Relaxed structures: Ba3Ca on amorphous HfO2

The learned potential PET-MAD made the oxide and the electrode by melting and quenching. DFT then relaxed the atoms toward forces of 0.1 eV/Å.

A periodic stack of oxide and electrode (Ba16Ca5Hf42O84), relaxed in r2SCAN:
147
Lattice="10.5 0 0 0 10.5 0 0 0 26.6189" pbc="T T T"
Hf 4.072 6.012 0.097
O 9.02 3.375 0.197
Hf 5.562 0.463 0.418
O 1.396 2.454 0.8
O 7.095 9.502 0.942
Hf 7.063 7.358 0.972
O 0.36 8.083 1.165
O 9.171 1.065 1.522
O 5.706 5.966 1.505
O 3.574 4.509 1.57
O 0.768 4.927 1.555
O 3.291 7.12 1.691
Hf 0.016 9.98 1.922
O 1.972 10.145 1.942
O 4.759 9.78 1.967
O 6.118 1.44 2.227
O 8.745 6.779 2.173
Hf 2.083 3.476 2.412
Hf 0.22 6.551 2.539
O 6.667 7.895 2.935
Hf 3.208 8.902 2.87
Hf 4.428 5.698 3.046
Hf 6.801 9.915 3.044
Hf 9.172 2.224 3.194
O 9.042 9.191 3.214
O 3.083 2.037 3.509
O 0.075 0.684 3.702
O 0.448 3.217 3.685
O 1.365 7.817 3.704
Hf 5.082 2.042 3.815
O 5.452 4.079 3.811
O 2.614 5.003 3.915
O 7.963 0.951 4.116
O 4.336 7.449 4.148
Hf 8.258 7.373 4.167
O 8.188 3.653 4.268
O 9.811 5.911 4.279
O 5.362 0.119 4.449
O 2.588 9.875 4.707
Hf 1.582 1.358 5.039
O 7.383 9.122 5.072
Hf 9.261 10.224 5.208
O 6.819 6.387 5.339
Hf 9.836 4.181 5.527
Hf 6.613 4.282 5.632
O 9.786 8.24 5.611
Hf 1.412 8.472 5.644
O 5.894 2.286 5.782
O 10.269 2.206 5.876
Hf 2.647 4.827 5.904
Hf 4.922 7.176 6.04
O 2.573 2.826 6.067
O 4.677 5.088 6.169
O 0.65 10.345 6.191
Hf 6.295 0.187 6.283
O 2.835 7.105 6.367
O 0.799 5.101 6.561
O 8.336 4.47 6.814
O 8.219 0.174 6.916
O 5.497 8.849 6.971
Ba 8.113 8.044 7.841
Ba 4.3 2.834 8.243
Ba 10.343 1.09 8.402
Ba 1.212 6.024 8.918
Ca 7.907 4.414 9.05
Ba 4.151 9.119 9.239
Ba 6.895 1.173 11.714
Ba 10.302 8.517 11.889
Ba 0.296 3.531 12.146
Ba 4.591 5.316 12.384
Ca 3.05 0.697 13.375
Ba 8.729 5.788 14.768
Ca 5.815 8.893 14.944
Ba 9.689 0.623 15.171
Ca 2.12 7.61 15.176
Ba 5.901 2.808 16.217
Ba 2.02 3.554 16.496
Ba 8.447 8.697 18.397
Ba 3.049 10.373 18.414
Ca 4.508 6.203 18.481
Ba 8.812 3.293 19.134
O 6.463 2.345 19.465
O 8.661 0.529 19.902
Hf 4.638 3.029 19.964
O 6.52 9.276 20.022
O 3.371 4.955 20.229
O 0.315 5.32 20.16
O 4.566 0.881 20.322
O 8.109 6.993 20.372
O 5.252 6.991 20.474
Hf 1.663 3.871 20.645
Hf 10.419 0.443 20.75
Hf 6.644 0.646 20.66
O 0.103 2.464 21.021
O 1.98 10.291 21.068
O 3.168 2.634 21.408
O 5.672 4.348 21.37
Hf 9.62 6.27 21.401
Hf 6.713 7.976 21.523
O 10.227 8.847 21.453
Hf 4.323 5.914 21.852
O 8.901 4.435 21.971
O 7.484 1.91 22.078
Hf 3.564 0.8 22.18
Hf 1.67 8.605 22.247
O 2.538 6.781 22.283
O 7.393 9.804 22.481
Hf 7.076 3.779 22.609
O 10.025 0.707 22.746
O 1.265 4.017 22.67
O 8.291 7.374 22.961
O 3.398 9.392 23.007
Hf 10.136 2.784 23.124
O 0.201 6.67 23.092
O 5.304 7.428 23.066
Hf 9.249 9.277 23.441
O 3.758 4.779 23.518
Hf 6.776 0.904 23.855
Hf 1.768 5.561 23.938
O 0.84 9.156 23.931
O 5.821 2.812 24.015
O 2.911 1.594 24.074
O 7.361 5.064 24.119
O 8.341 2.616 24.298
O 10.149 4.491 24.471
Hf 9.056 6.295 24.622
Hf 4.397 8.527 24.605
O 8.394 0.013 24.792
Hf 4.009 3.228 24.814
O 0.364 2.122 25.098
O 5.525 10.176 25.059
O 2.914 7.06 25.168
O 9.435 8.176 25.222
O 2.389 4.32 25.593
O 0.554 6.247 25.719
Hf 7.225 3.927 25.776
Hf 0.984 8.291 25.846
O 2.751 9.553 25.791
Hf 2.08 0.954 25.935
O 5.234 4.382 26.033
Hf 9.131 1.353 26.096
O 5.394 7.49 26.116
O 6.961 1.747 26.208
Hf 0.426 4.054 26.341
O 7.963 5.893 26.344
O 3.946 1.666 26.463
O 0.244 10.376 26.46

A periodic stack of oxide and electrode (Ba16Ca5Hf42O84), relaxed in r2SCAN:
147
Lattice="10.5 0 0 0 10.5 0 0 0 26.0881" pbc="T T T"
Hf 7.456 0.277 0.144
Hf 5.346 3.268 0.243
O 9.352 7.836 0.239
O 4.596 1.29 0.437
O 7.193 2.223 0.641
O 1.055 5.835 0.828
Hf 2.679 7.403 0.786
O 9.287 10.196 1.014
O 3.765 9.199 1.218
O 9.743 3.172 1.74
O 3.922 3.324 1.67
O 6.906 6.847 1.739
Hf 5.514 8.365 1.651
O 2.223 0.931 1.764
Hf 0.164 1.265 1.761
O 6.499 10.163 1.935
O 6.124 4.208 1.98
O 4.017 6.587 2.11
O 1.44 8.21 2.187
Hf 9.881 8.38 2.199
Hf 0.212 4.839 2.438
Hf 4.07 1.422 2.497
O 9.389 6.36 2.492
Hf 7.582 2.937 2.587
O 2.129 4.59 2.998
Hf 4.202 4.835 3.065
O 0.148 10.191 3.119
O 8.613 1.255 3.346
O 6.082 1.712 3.379
Hf 7.592 6.405 3.636
O 8.39 8.537 3.581
O 0.753 2.185 3.691
O 5.78 8.531 3.795
O 8.242 4.399 3.889
Hf 1.88 9.323 3.909
Hf 7.086 10.323 3.905
O 3.585 0.031 4.066
O 3.728 2.695 4.127
O 5.79 5.562 4.278
O 0.445 7.731 4.353
O 0.294 4.982 4.599
Hf 10.029 1.048 4.865
Hf 1.861 3.483 4.862
O 2.951 7.93 4.982
O 3.339 5.085 5.203
O 8.557 6.629 5.444
O 0.778 10.068 5.544
O 8.569 10.196 5.523
O 5.974 0.054 5.607
Hf 1.581 6.402 5.615
Hf 4.704 8.747 5.575
Hf 9.577 8.344 5.722
Hf 4.202 1.436 5.794
Hf 9.008 4.503 5.928
O 9.616 2.61 5.986
Hf 5.263 5.138 6.24
O 2.337 2.083 6.326
O 5.357 7.216 6.618
O 7.168 4.553 6.691
O 3.787 10.126 6.748
O 4.835 3.109 6.75
O 0.572 7.54 6.937
Ca 7.522 10.427 7.521
Ca 2.729 3.7 8.016
Ba 1.665 10.232 7.965
Ba 6.476 3.191 8.977
Ba 0.032 6.771 9.315
Ba 5.843 7.18 9.272
Ba 0.008 2.403 10.871
Ba 3.746 10.096 11.935
Ba 3.505 4.487 12.254
Ba 7.865 5.141 12.799
Ba 8.076 9.997 12.852
Ba 1.017 7.149 14.663
Ca 5.121 7.404 14.925
Ba 1.822 1.055 15.142
Ba 8.79 3.168 16.28
Ba 5.181 3.602 16.586
Ca 5.754 0.015 16.757
Ba 1.698 4.618 18.193
Ba 8.834 8.623 18.48
Ca 5.857 6.623 18.79
O 6.692 10.41 18.811
Ba 2.327 8.88 18.95
O 9.143 2.291 19.142
Hf 7.168 1.87 19.313
O 1.723 2.355 19.459
O 5.326 2.746 19.547
Hf 8.553 4.654 19.58
Hf 3.584 1.827 19.814
O 7.704 6.309 20.108
O 0.394 10.459 20.126
O 3.946 10.477 20.141
O 4.754 5.268 20.182
O 2.007 6.244 20.16
O 4.585 7.946 20.163
O 10.419 4.396 20.372
Hf 0.102 1.978 20.524
Hf 5.821 9.655 20.531
O 7.454 3.497 20.774
O 9.798 7.739 20.916
Hf 3.661 6.551 21.234
O 6.734 0.877 21.262
Hf 5.5 3.841 21.442
Hf 0.389 6.056 21.467
O 3.811 2.637 21.692
O 1.772 8.215 21.837
Hf 10.444 9.46 21.821
Hf 7.837 7.421 21.993
O 9.527 0.934 22.095
O 1.117 2.479 22.27
O 6.276 8.853 22.314
O 6.378 5.487 22.539
O 9.082 5.704 22.492
O 3.966 4.944 22.604
O 1.483 5.307 22.92
Hf 7.633 1.297 23.037
O 4.184 7.474 23.105
O 8.937 8.872 23.14
O 6.463 2.965 23.225
Hf 2.666 3.437 23.311
O 0.887 10.114 23.544
O 8.963 2.859 23.671
Hf 7.882 4.534 23.667
Hf 2.324 8.284 23.783
Hf 0.21 1.779 23.989
O 6.995 7.179 24.107
O 0.375 7.492 24.068
Hf 5.627 8.865 24.23
O 2.611 1.7 24.349
Hf 4.901 5.812 24.26
O 6.438 0.28 24.391
O 3.76 9.647 24.44
O 8.926 0.514 24.692
O 0.932 3.619 24.694
Hf 0.616 5.597 24.909
O 4.067 4.066 24.962
O 2.609 6.555 24.986
Hf 10.091 9.256 24.989
O 9.061 5.399 25.212
O 6.52 4.9 25.336
O 1.622 8.991 25.741
Hf 2.776 0.378 25.816
O 4.926 7.288 25.768
O 0.677 0.975 25.887
Hf 7.662 6.732 25.944
O 6.806 8.827 26.015

A periodic stack of oxide and electrode (Ba16Ca5Hf42O84), relaxed in r2SCAN:
147
Lattice="10.5 0 0 0 10.5 0 0 0 25.7738" pbc="T T T"
Hf 4.168 6.218 0.054
Hf 2.574 9.565 0.189
O 1.218 0.56 0.354
O 7.867 2.851 0.505
Hf 1.47 4.206 0.509
Hf 5.836 9.011 0.853
O 4.636 2.355 1.052
O 0.045 2.809 1.097
O 7.737 5.417 1.077
O 10.407 5.467 1.113
O 2.456 5.958 1.403
O 7.674 7.903 1.45
Hf 6.565 1.646 1.479
O 4.09 10.217 1.583
O 4.914 5.281 1.699
Hf 0.631 7.363 1.687
O 10.013 9.177 1.734
O 7.254 10.293 1.776
Hf 10.429 0.827 1.863
Hf 9.027 4.027 1.885
O 2.534 3.506 2.139
O 2.173 8.649 2.069
Hf 6.492 6.379 2.446
O 5.287 8.113 2.608
O 1.615 0.926 2.838
Hf 3.602 1.851 2.807
O 8.585 2.049 2.805
Hf 8.392 9.126 3.02
Hf 3.465 5.062 3.179
O 5.625 1.364 3.268
O 7.526 4.686 3.413
Hf 3.615 8.954 3.446
O 10.168 4.378 3.582
O 0.042 7.072 3.682
O 9.875 0.058 3.838
O 3.175 7.003 4
O 7.875 7.406 3.957
O 4.305 3.356 4.178
O 5.319 5.721 4.176
O 3.575 0.332 4.322
Hf 8.963 5.767 4.659
O 7.467 10.258 4.668
Hf 1.232 0.436 4.85
Hf 8.542 1.591 4.787
O 2.002 2.351 4.875
O 2.159 4.909 4.862
O 1.897 9.003 4.932
Hf 5.485 0.504 5.206
Hf 6.464 4.171 5.181
Hf 1.471 6.966 5.205
O 4.918 8.766 5.322
Hf 0.447 3.678 5.439
O 8.736 3.644 5.47
O 6.717 2.15 5.566
O 10.293 1.634 5.835
Hf 4.646 6.731 5.848
O 10.471 5.724 6.046
O 7.306 5.784 6.008
Hf 3.361 3.202 6.192
O 4.868 4.642 6.538
O 4.375 1.529 6.606
O 2.866 6.887 6.731
Ba 7.642 8.448 6.706
O 1.581 3.584 7.184
Ba 3.309 9.411 7.496
Ba 0.553 1.478 8.634
Ba 1.073 5.726 8.727
Ba 5.964 1.347 8.993
Ba 5.985 5.521 9.072
Ba 8.505 8.467 11.683
Ba 8.854 3.29 11.87
Ba 3.39 3.275 12.047
Ba 3.713 8.243 12.156
Ba 0.823 0.217 14.291
Ca 6.324 0.932 14.281
Ca 6.499 5.127 14.333
Ca 0.364 6.275 14.355
Ba 2.983 3.909 16.88
Ba 9.454 3.161 16.954
Ba 6.02 7.962 17.026
Ba 2.499 8.285 17.805
Ca 5.867 2.177 17.929
Ca 9.763 6.483 18.015
Ba 9.082 10.107 18.094
O 4.573 3.807 18.95
O 7.671 2.639 19.127
O 6.809 5.974 19.26
O 9.797 4.674 19.494
O 1.075 6.845 19.471
O 0.97 9.774 19.616
O 2.08 2.887 19.737
O 9.009 7.904 19.691
O 5.278 8.015 19.696
Hf 4.773 5.737 19.906
Hf 7.888 4.412 20.03
Hf 1.341 4.918 20.024
O 7.103 9.916 20.182
Hf 5.048 10.043 20.203
Hf 1.093 1.173 20.289
O 9.61 1.211 20.28
O 5.633 1.514 20.41
Hf 7.22 7.662 20.583
Hf 4.037 2.82 20.702
O 3.23 0.686 20.781
Hf 0.283 8.219 20.773
Hf 7.731 1.366 20.898
O 5.786 4.147 21.057
O 3.202 4.973 21.143
O 8.063 5.828 21.605
O 8.153 3.328 21.85
O 5.482 6.547 21.824
O 0.935 4 21.928
O 1.958 8.482 21.98
O 0.151 6.548 22.13
O 4.588 9.395 22.172
O 1.183 1.067 22.343
O 9.789 9.187 22.256
O 7.129 8.361 22.465
Hf 2.776 10.234 22.634
O 3.741 2.901 22.747
O 7.652 0.735 22.809
Hf 6.542 4.926 22.799
Hf 9.777 4.771 22.858
Hf 2.525 4.555 23.192
Hf 5.319 7.944 23.341
O 3.034 6.565 23.699
Hf 1.081 7.529 23.71
Hf 8.503 9.413 23.682
O 9.75 2.859 23.899
O 6.125 3.213 23.882
O 8.191 5.119 24.113
O 1.449 9.642 24.104
Hf 0.573 1.348 24.291
Hf 7.862 2.159 24.326
O 0.825 5.277 24.29
O 3.539 0.522 24.412
O 5.82 6.14 24.377
O 9.348 7.738 24.572
O 1.865 2.849 24.713
Hf 4.456 2.324 24.761
O 6.775 8.651 24.807
O 9.22 0.505 24.873
O 3.654 4.383 25.074
O 6.21 1.054 25.309
O 4.232 8.33 25.308
Hf 7.696 6.735 25.376
O 1.449 7.815 25.675

A periodic stack of oxide and electrode (Ba16Ca5Hf42O84), relaxed in r2SCAN:
147
Lattice="10.5 0 0 0 10.5 0 0 0 26.5006" pbc="T T T"
O 8.765 8.806 0.058
O 4.636 0.654 0.187
Hf 5.468 4.841 0.154
Hf 3.249 7.482 0.379
Hf 3.278 2.253 0.508
Hf 7.207 7.489 0.651
O 1.411 1.44 0.922
O 7.037 0.371 1.07
O 8.979 3.335 1.105
O 9.075 6.564 1.139
O 5.199 8.089 1.086
O 1.512 6.745 1.195
O 3.965 5.839 1.43
O 3.043 9.262 1.498
O 0.407 9.732 1.489
Hf 7.216 2.399 1.693
O 5.319 3.284 1.672
O 6.594 5.795 1.703
Hf 5.037 9.974 1.835
Hf 8.919 9.929 1.889
O 2.78 3.455 2.04
O 3.631 1.12 2.444
O 7.359 8.669 2.411
Hf 9.017 5.047 2.548
Hf 1.85 0.173 2.619
O 0.386 4.264 2.639
Hf 2.238 5.322 2.642
O 8.709 1.124 2.921
O 7.622 3.752 3.128
Hf 5.175 5.829 3.274
Hf 4.179 3.028 3.56
O 6.077 1.81 3.679
O 9.574 9.166 3.743
O 5.09 9.611 3.848
O 8.306 6.454 3.9
O 3.324 6.66 3.888
O 0.812 1.348 4.069
O 0.614 6.46 4.193
O 2.235 9.52 4.284
Hf 0.391 3.416 4.486
Hf 7.397 8.222 4.465
O 2.331 4.207 4.55
O 5.526 4.378 4.667
Hf 9.298 0.503 4.826
O 5.684 7.239 4.865
Hf 0.656 8.394 4.99
Hf 7.314 3.301 5.08
Hf 3.834 8.307 5.1
O 3.841 1.792 5.181
O 7.488 10.157 5.24
Hf 5.51 0.672 5.337
O 9.232 2.375 5.5
Hf 9.364 5.909 5.62
Hf 2.027 5.997 5.793
Ca 2.184 0.686 6.121
O 0.051 10.014 6.107
O 0.371 4.537 6.236
O 8.232 7.584 6.196
O 6.528 2.026 6.38
O 7.962 4.673 6.43
O 4.23 9.825 6.43
O 0.391 7.138 6.605
O 3.593 6.864 6.712
Ba 5.927 5.903 7.226
Ba 9.459 3.279 8.204
Ba 9.438 8.735 8.272
Ba 3.806 8.759 8.78
Ba 1.286 0.732 11.375
Ba 6.965 6.481 11.431
Ba 6.885 0.675 11.506
Ba 1.214 6.321 11.528
Ba 4.24 3.803 13.412
Ba 9.069 3.802 13.655
Ba 4.311 8.645 13.963
Ca 9.197 8.366 14.478
Ba 1.555 1.398 15.591
Ca 6.069 1.344 15.727
Ca 1.839 5.784 15.732
Ba 9.617 4.017 17.904
Ba 5.801 5.073 17.978
Ba 2.267 8.886 18.214
Ba 7.89 9.588 18.601
O 8.806 1.734 19.041
Ca 3.029 2.435 18.957
O 0.09 9.419 19.695
O 7.786 4.444 19.915
Hf 10.489 0.991 19.994
O 5.663 2.726 20.297
O 1.524 6.32 20.42
Hf 7.665 2.543 20.523
O 5.589 6.082 20.5
O 3.583 8.438 20.461
Hf 10.44 7.664 20.739
O 6.173 9.945 20.67
O 3.126 4.336 20.843
O 8.345 7.931 20.809
O 3.321 1.221 20.896
Hf 3.655 6.439 20.853
O 8.678 0.334 21.175
Hf 0.931 4.433 21.171
Hf 7.505 5.994 21.297
O 9.775 2.941 21.419
Hf 4.312 10.025 21.444
O 9.683 5.782 21.514
Hf 4.355 2.931 21.821
O 0.658 0.792 21.91
Hf 7.411 9.308 22.099
O 0.726 8.154 22.404
O 7.408 2.089 22.49
O 6.835 7.342 22.753
Hf 9.422 1.427 22.866
O 3.646 6.81 22.859
O 7.686 4.832 22.978
O 2.873 9.718 22.981
O 4.396 1.235 23.099
O 2.592 3.085 23.058
O 5.497 9.369 23.096
Hf 2.162 1.148 23.189
O 0.981 4.875 23.16
O 5.208 3.978 23.264
Hf 9.559 5.244 23.717
O 8.507 10.188 23.677
Hf 2.111 7.971 23.763
Hf 6.836 3.163 24.117
O 9.038 3.038 24.345
Hf 5.477 7.378 24.265
O 0.405 1.289 24.392
O 9.558 7.042 24.395
Hf 2.754 4.577 24.57
Hf 4.655 0.006 24.739
O 6.431 1.184 24.796
O 1.871 6.401 25.142
O 3.824 8.521 25.092
O 2.686 0.719 25.184
O 4.274 5.977 25.334
O 6.372 8.924 25.433
O 1.087 8.708 25.451
Hf 7.761 10.381 25.534
O 6.68 6.303 25.583
O 4.164 3.505 25.702
O 10.091 4.974 25.714
O 1.7 3.465 25.846
Hf 0.822 0.072 26.064
Hf 10.194 3.002 26.083
O 6.876 3.478 26.135
Hf 10.459 6.97 26.201
O 9.404 0.864 26.398

A periodic stack of oxide and electrode (Ba16Ca5Hf42O84), relaxed in r2SCAN:
147
Lattice="10.5 0 0 0 10.5 0 0 0 25.6794" pbc="T T T"
Hf 7.236 7.011 0.013
Hf 5.753 3.959 0.087
Hf 1.073 1.277 0.263
Hf 2.139 4.579 0.259
Hf 10.116 8.684 0.534
Hf 4.543 10.447 0.53
O 9.617 2.175 0.697
O 7.744 5.107 0.705
O 0.06 4.747 0.796
Hf 7.713 1.186 0.91
O 5.697 1.974 1.018
O 1.012 10.044 1.237
O 8.8 10.039 1.428
O 8.764 7.48 1.454
O 1.501 2.633 1.779
O 6.409 7.244 1.904
O 0.77 7.634 1.898
O 5.545 4.534 2.017
O 2.442 5.339 2.004
O 6.347 10.281 2.024
O 3.768 9.445 2.141
Hf 9.994 3.294 2.408
O 7.789 2.743 2.57
Hf 7.25 5.544 2.697
O 4.009 1.411 2.837
Hf 7.71 8.779 2.77
Hf 5.508 2.771 3.014
Hf 1.949 9.019 2.976
Hf 0.925 5.973 3.1
O 9.259 5.058 3.201
O 1.694 0.431 3.623
O 9.796 1.771 3.734
Hf 2.342 2.338 3.666
O 0.997 3.946 3.842
Hf 4.952 10.264 3.814
O 7.739 6.948 4.123
O 3.987 3.492 4.24
O 1.959 7.289 4.162
O 9.131 9.437 4.151
O 6.234 1.529 4.415
O 6.655 4.362 4.456
O 6.546 9.225 4.505
Hf 8.084 2.318 4.699
Hf 0.137 0.269 4.995
O 0.269 5.883 5.34
Hf 8.703 5.784 5.438
O 1.425 2.041 5.612
O 4.273 0.047 5.71
O 9.145 3.7 5.75
Hf 4.855 4.69 5.707
Hf 0.893 7.939 5.908
O 8.525 0.812 5.959
Hf 8.06 9.287 5.978
Hf 0.877 3.984 6.104
O 4.747 6.573 6.246
Hf 4.516 8.592 6.274
O 2.772 4.447 6.425
O 9.092 7.529 6.458
O 0.011 9.663 6.677
O 2.58 8.339 6.868
O 5.441 3.556 7.119
O 6.46 9.01 7.145
Ba 3.599 1.841 7.38
Ba 7.767 3.179 8.151
Ba 3.032 6.106 8.486
Ca 9.371 6.656 8.65
Ba 1.205 9.698 9.145
Ba 6.202 9.034 9.613
Ca 0.584 3.461 10.312
Ba 5 3.846 11.859
Ba 8.516 6.373 12.672
Ba 9.082 10.304 12.654
Ba 2.113 6.689 13.201
Ba 4.398 10.242 13.262
Ba 1.332 2.708 14.109
Ca 7.774 2.869 14.491
Ca 0.983 9.491 16.099
Ba 5.979 6.265 16.168
Ba 9.859 5.504 16.961
Ba 4.141 2.757 17.144
Ba 7.025 10.308 17.08
O 7.45 5.793 18.429
O 1.086 9.705 18.351
Ca 2.799 5.968 18.625
Ba 0.076 1.863 18.824
O 6.152 2.443 18.841
Hf 2.999 10.271 19.046
O 0.538 6.534 19.15
O 2.736 1.691 19.344
O 4.206 4.288 19.305
O 7.556 0.3 19.514
Hf 7.219 3.975 19.61
O 9.207 3.987 19.568
O 9.159 8.611 19.565
O 2.887 8.094 19.686
Hf 7.765 7.061 19.926
Hf 0.739 8.388 19.854
O 6.027 7.876 20.126
O 4.59 10.139 20.265
Hf 5.928 1.239 20.431
Hf 3.061 3.347 20.583
Hf 0.177 5.023 20.592
O 2.264 5.396 20.751
Hf 8.665 10.056 20.943
O 6.877 5.441 20.998
Hf 4.371 8.27 21.108
O 0.924 3.168 21.225
O 9.258 6.411 21.174
O 7.133 2.761 21.285
O 10.043 0.849 21.367
O 4.473 2.126 21.57
O 0.326 8.697 21.867
O 7.063 0.361 22.097
O 8.141 8.541 22.164
O 4.58 6.32 22.419
O 2.78 7.87 22.628
O 3.049 3.842 22.721
Hf 2.474 5.745 22.734
O 2.284 0.958 22.845
Hf 0.424 1.975 22.769
O 0.481 5.686 22.765
O 5.029 9.078 22.819
Hf 6.377 5.516 22.891
Hf 9.634 7.304 23.05
Hf 7.167 2.082 23.321
O 9.127 2.82 23.317
Hf 1.727 9.458 23.45
O 5.85 3.695 23.563
Hf 6.887 9.424 23.645
Hf 3.769 2.149 23.655
O 6.522 7.355 23.678
O 8.406 5.621 23.923
O 5.377 1.059 24.128
O 0.319 0.33 24.287
Hf 4.372 7.62 24.254
O 0.536 8.082 24.437
O 0.948 3.103 24.62
O 7.777 0.491 24.666
O 8.551 8.321 24.708
O 2.771 6.095 24.754
O 3.21 9.174 24.899
Hf 9.274 4.025 25.015
O 5.475 5.899 25.147
O 7.515 2.946 25.246
O 3.804 3.555 25.361
O 5.74 8.877 25.408
O 3.026 1.147 25.491

A periodic stack of oxide and electrode (Ba16Ca5Hf42O84), relaxed in r2SCAN:
147
Lattice="10.5 0 0 0 10.5 0 0 0 26.229" pbc="T T T"
O 9.649 0.442 0.018
O 3.436 3.972 0.148
O 1.585 6.364 0.176
O 8.417 3.604 0.332
Hf 6.432 3.118 0.503
Hf 5.49 0.03 0.714
Hf 5.949 7.172 0.792
O 4.07 6.342 0.88
O 1.457 8.927 0.862
O 4.171 8.945 0.897
O 9.996 5.527 1.047
O 7.037 9.131 0.992
O 4.82 1.989 1.345
Hf 10.223 3.567 1.372
O 2.272 0.932 1.576
O 9.548 8.396 1.612
Hf 10.493 10.239 1.697
O 7.575 6.312 1.782
Hf 0.58 7.092 1.783
Hf 3.584 4.738 2.106
O 1.641 3.732 2.17
O 5.547 4.268 2.154
O 10.334 1.762 2.379
O 7.181 2.488 2.661
O 5.167 10.465 2.745
O 2.318 7.667 2.785
O 5.805 7.745 2.803
Hf 3.186 9.56 2.805
Hf 7.864 8.556 2.91
O 8.658 10.415 2.903
O 9.245 4.062 3.152
Hf 1.819 1.977 3.391
Hf 7.186 4.593 3.414
Hf 5.283 1.959 3.477
O 1.091 10.124 3.514
O 3.53 3.17 3.643
O 0.664 6.038 3.58
O 3.992 5.812 3.819
Hf 8.785 1.857 3.932
O 3.355 0.785 4.194
O 9.33 8.058 4.266
O 3.693 8.651 4.605
O 5.759 3.722 4.745
O 7.046 6.111 4.738
Hf 2.305 6.859 4.666
Hf 5.315 7.412 4.702
O 0.443 2.597 4.752
Hf 10.449 4.588 4.843
O 6.732 1.28 4.928
O 6.928 8.714 4.987
Hf 0.059 9.469 5.35
O 9.183 0.574 5.486
Hf 3.948 4.307 5.63
O 1.914 4.96 5.564
O 1.175 7.877 5.897
Hf 8.337 7.176 5.993
O 4.179 6.423 6.162
Hf 7.246 10.36 6.234
O 1.496 0.049 6.26
Hf 3.45 0.438 6.279
O 9.665 5.729 6.263
O 3.607 2.405 6.424
Ca 7.06 3.328 6.585
O 9.078 8.925 6.81
O 5.261 10.177 6.793
Ba 0.169 1.808 7.566
O 7.154 7.205 7.559
Ba 1.223 6.408 8.064
Ca 5.277 6.244 8.235
Ca 3.851 2.934 8.822
Ca 8.393 8.514 9.042
Ca 5.133 10.015 9.137
Ba 7.843 2.24 10.55
Ba 1.418 10.023 11.211
Ba 0.899 4.554 11.807
Ba 4.598 6.901 12.444
Ba 4.478 1.909 12.975
Ba 8.088 9.363 13.743
Ba 7.6 4.34 14.671
Ba 0.842 1.587 15.601
Ba 0.426 6.504 16.586
Ba 5.404 0.667 17.31
Ba 4.011 4.551 18.441
Ba 8.387 3.202 18.684
Ba 9.429 9.752 18.655
O 10.018 7.046 19.013
Ba 3.016 9.043 19.135
O 3.463 1.765 19.186
O 6.509 5.122 19.558
Hf 1.406 2.058 19.722
Hf 8.191 6.436 19.706
O 7.413 8.246 19.747
O 5.251 10.219 20.02
O 1.677 4.083 20.082
O 10.011 1.885 20.369
Hf 0.831 6.104 20.4
O 9.575 5.066 20.627
Hf 4.685 1.512 20.773
O 4.396 3.646 21.129
Hf 6.713 9.397 21.204
O 8.761 10.065 21.177
Hf 6.226 4.471 21.379
O 2.772 6.155 21.412
O 2.211 1.956 21.668
O 2.718 9.081 21.678
O 7.832 3.365 21.814
O 7.57 6.103 21.752
O 0.142 7.452 21.767
Hf 8.74 1.505 21.921
Hf 2.587 3.976 21.984
O 6.657 0.872 22.072
O 5.385 8.082 22.152
Hf 9.791 8.955 22.649
O 0.865 4.843 22.72
Hf 9.223 4.761 22.695
Hf 3.52 7.52 22.688
O 0.33 0.262 22.839
O 4.306 0.965 22.804
O 5.156 5.496 22.936
O 7.805 8.549 22.93
Hf 2.468 0.129 22.97
O 9.751 2.825 23.305
Hf 6.669 7.002 23.537
O 8.438 0.65 23.921
O 2.946 3.735 23.97
O 7.675 5.24 24.012
Hf 5.949 1.108 24.07
O 2.824 8.901 24.178
O 2.841 6.279 24.316
Hf 10.345 1.409 24.589
O 9.966 5.524 24.615
O 9.838 8.787 24.6
O 1.821 1.014 24.748
O 5.653 3.093 24.77
Hf 1.343 4.941 24.806
Hf 4.565 4.975 24.847
O 6.201 9.76 24.779
O 5.047 7.165 24.919
O 4.291 0.806 25.423
O 7.584 7.446 25.45
Hf 8.165 9.559 25.369
O 0.747 3.091 25.799
Hf 8.395 5.621 25.95
Hf 2.913 7.85 25.919
O 6.939 1.233 26.121
O 6.246 5.178 26.116
Hf 2.911 1.996 26.174
